Relaxed crystal structures

TiNiSn (F-43m), relaxed in HSE06:
{"group": "F-43m", "cell": {"a": 5.884}, "sites": [["Ti", "4a", 0, 0, 0], ["Ni", "4c", 0.25, 0.25, 0.25], ["Sn", "4b", 0.5, 0.5, 0.5]]}

KSnSb (P63mc), relaxed in HSE06:
{"group": "P6_3mc", "cell": {"a": 4.385, "c": 13.28}, "sites": [["K", "2b", "1/3", "2/3", 0.792], ["Sn", "2a", 0, 0, -0.0051], ["Sb", "2b", "1/3", "2/3", 0.1015]]}

RbSnSb (P63mc), relaxed in HSE06:
{"group": "P6_3mc", "cell": {"a": 4.43, "c": 13.791}, "sites": [["Rb", "2b", "1/3", "2/3", 0.7938], ["Sn", "2a", 0, 0, -0.0003], ["Sb", "2b", "1/3", "2/3", 0.101]]}

NaSnSb (P63mc), relaxed in HSE06:
{"group": "P6_3mc", "cell": {"a": 4.282, "c": 12.092}, "sites": [["Na", "2b", "1/3", "2/3", 0.7953], ["Sn", "2a", 0, 0, -0.0103], ["Sb", "2b", "1/3", "2/3", 0.1113]]}

PtSnTe (Pca21), relaxed in HSE06:
{"group": "Pca2_1", "cell": {"a": 6.503, "b": 6.527, "c": 6.491}, "sites": [["Pt", "4a", 1.0033, 0.2476, 0], ["Sn", "4a", 0.6291, 0.8815, 0.6302], ["Te", "4a", 0.3758, 0.629, 0.3773]]}

KSnSb (R3m), relaxed in HSE06:
{"group": "R3m", "cell": {"a": 4.381, "c": 20.051}, "sites": [["K", "3a", 0, 0, 0.1973], ["Sn", "3a", 0, 0, -0.0026], ["Sb", "3a", 0, 0, 0.4016]]}

KSnBi (R3m), relaxed in r2SCAN:
{"group": "R3m", "cell": {"a": 4.506, "c": 19.922}, "sites": [["K", "3a", 0, 0, 0.2028], ["Sn", "3a", 0, 0, -0.0022], ["Bi", "3a", 0, 0, 0.4055]]}

KSnSb (P63mc), relaxed in r2SCAN:
{"group": "P6_3mc", "cell": {"a": 4.388, "c": 13.367}, "sites": [["K", "2a", 0, 0, 0.293], ["Sn", "2b", "1/3", "2/3", -0.0031], ["Sb", "2b", "1/3", "2/3", 0.6039]]}

KSnSb (P63mc), relaxed in HSE06:
{"group": "P6_3mc", "cell": {"a": 4.367, "c": 13.516}, "sites": [["K", "2a", 0, 0, 0.293], ["Sn", "2b", "1/3", "2/3", -0.0017], ["Sb", "2b", "1/3", "2/3", 0.6037]]}

KSnSb (P3m1), relaxed in HSE06:
{"group": "P3m1", "cell": {"a": 4.38, "c": 6.678}, "sites": [["K", "1c", "2/3", "1/3", 0.588], ["Sn", "1a", 0, 0, -0.0033], ["Sb", "1b", "1/3", "2/3", 0.209]]}

BaCaSn (Pnma), relaxed in HSE06:
{"group": "Pnma", "cell": {"a": 8.891, "b": 5.322, "c": 9.723}, "sites": [["Ba", "4c", 0.0214, 0.25, 0.6816], ["Ca", "4c", 0.1443, 0.25, 0.0714], ["Sn", "4c", 0.2758, 0.25, 0.3918]]}
